Relaxed structures: Fm-3m Cs2PtCl6(111) on Fd-3m Ge(111)

1 cell of Cs2PtCl6(111) on 3 of Ge(111), with [1-10] along [1-21]; the film is strained by −3.5% and −3.5% in the plane and +2.2% along its normal. The learned potential PET-MAD placed the film on the substrate, for up to three pairs of terminations. DFT then relaxed up to 6 Å on each side of the interface, with the rest of the substrate held and the rest of the film rigid, and the same atoms of each slab alone.

The interface (24 Cl, 8 Cs, 42 Ge, 3 H and 4 Pt atoms), relaxed in r2SCAN+rVV10:
81
Lattice="0 6.9296 0 -6.0012 -3.4648 0 0 0 60.48" pbc="T T F"
H -5.991 1.156 7.321
H -1.99 1.156 7.321
H -3.99 4.621 7.321
Ge -5.992 1.157 8.863
Ge -1.992 1.157 8.863
Ge -3.992 4.622 8.863
Ge -5.993 -1.153 9.642
Ge -3.993 2.312 9.642
Ge -1.992 5.776 9.642
Ge -5.994 -1.154 12.087
Ge -3.993 2.311 12.087
Ge -1.993 5.775 12.087
Ge -3.994 0.001 12.909
Ge -5.994 3.465 12.909
Ge -1.993 3.465 12.909
Ge -4.001 0 15.358
Ge 0 0 15.358
Ge -2 3.465 15.358
Ge -4.001 -2.31 16.175
Ge -2 1.155 16.175
Ge 0 4.62 16.175
Ge -4.001 -2.31 18.625
Ge -2 1.155 18.625
Ge 0 4.62 18.625
Ge -2 -1.155 19.441
Ge -4.001 2.31 19.441
Ge 0 2.31 19.441
Ge -2 -1.155 21.891
Ge -4.001 2.31 21.891
Ge 0 2.31 21.891
Ge -4.001 0 22.708
Ge 0 0 22.708
Ge -2 3.465 22.708
Ge -5.991 -3.459 25.153
Ge -4.008 -0.009 25.17
Ge -2.03 3.484 25.168
Ge -1.988 1.159 25.921
Ge -0.013 4.625 25.948
Ge -4.024 -2.3 26.068
Ge -2.04 1.1 28.352
Ge -0.113 4.679 28.391
Ge -3.981 -2.262 28.589
Ge -4.035 2.259 29.101
Ge -0.105 2.361 29.16
Ge -1.972 -1.077 29.452
Cl -3.716 1.766 31.24
Cl -0.472 3.024 31.418
Cl -0.518 -0.222 31.832
Cs -3.527 -1.771 32.534
Pt -1.146 1.542 33.16
Cl -1.82 3.294 34.491
Cl -1.956 0.147 34.764
Cl -4.858 -1.71 35.338
Cs -5.034 1.792 35.265
Cs -1.094 1.788 38.073
Cl -4.148 0.15 38.233
Cl -4.149 3.426 38.231
Cl -0.986 5.252 38.23
Pt -5.095 1.788 39.598
Cl -3.202 1.787 40.965
Cl -0.038 3.612 40.964
Cl -0.04 6.892 40.964
Cs -3.095 -1.677 41.123
Cs -5.095 1.788 44.065
Cl -4.987 -1.677 44.222
Cl -2.148 -0.039 44.223
Cl -2.147 3.615 44.225
Pt -3.095 -1.677 45.59
Cl -4.041 -0.038 46.956
Cl -4.039 3.612 46.955
Cl -1.202 5.251 46.957
Cs -1.095 1.787 47.115
Cs -3.089 -1.673 50.031
Cl -0.14 0.149 50.248
Cl -2.992 1.789 50.244
Cl -0.141 3.433 50.247
Pt -1.093 1.791 51.611
Cl -5.195 -1.675 52.968
Cl -2.044 0.144 52.969
Cl -2.043 3.439 52.969
Cs -5.095 1.791 53.11

The strained slab of Fm-3m Cs2PtCl6(111) alone (24 Cl, 8 Cs and 4 Pt atoms), relaxed in r2SCAN+rVV10:
36
Lattice="0 6.9296 0 -6.0012 -3.4648 0 0 0 34.56" pbc="T T F"
Cs -3.376 -1.664 6.791
Cl -0.426 0.156 6.934
Cl -3.276 1.801 6.934
Cl -0.426 3.446 6.935
Pt -1.376 1.8 8.285
Cl -5.478 -1.666 9.649
Cl -2.325 0.154 9.648
Cl -2.326 3.443 9.649
Cs -5.377 1.799 9.853
Cs -1.377 1.795 12.762
Cl -4.43 0.158 12.921
Cl -4.431 3.434 12.92
Cl -1.269 5.26 12.919
Pt -5.378 1.796 14.287
Cl -0.323 -0.03 15.653
Cl -3.485 1.794 15.654
Cl -0.321 3.619 15.652
Cs -3.378 -1.67 15.812
Cs -5.378 1.795 18.753
Cl -5.27 -1.67 18.911
Cl -2.431 -0.031 18.912
Cl -2.43 3.623 18.913
Pt -3.378 -1.669 20.279
Cl -4.324 -0.03 21.645
Cl -4.322 3.619 21.644
Cl -1.485 5.259 21.645
Cs -1.378 1.795 21.804
Cs -3.372 -1.666 24.719
Cl -0.423 0.157 24.937
Cl -3.275 1.797 24.932
Cl -0.424 3.441 24.935
Pt -1.376 1.799 26.3
Cl -5.478 -1.667 27.656
Cl -2.327 0.152 27.658
Cl -2.326 3.446 27.657
Cs -5.378 1.799 27.799
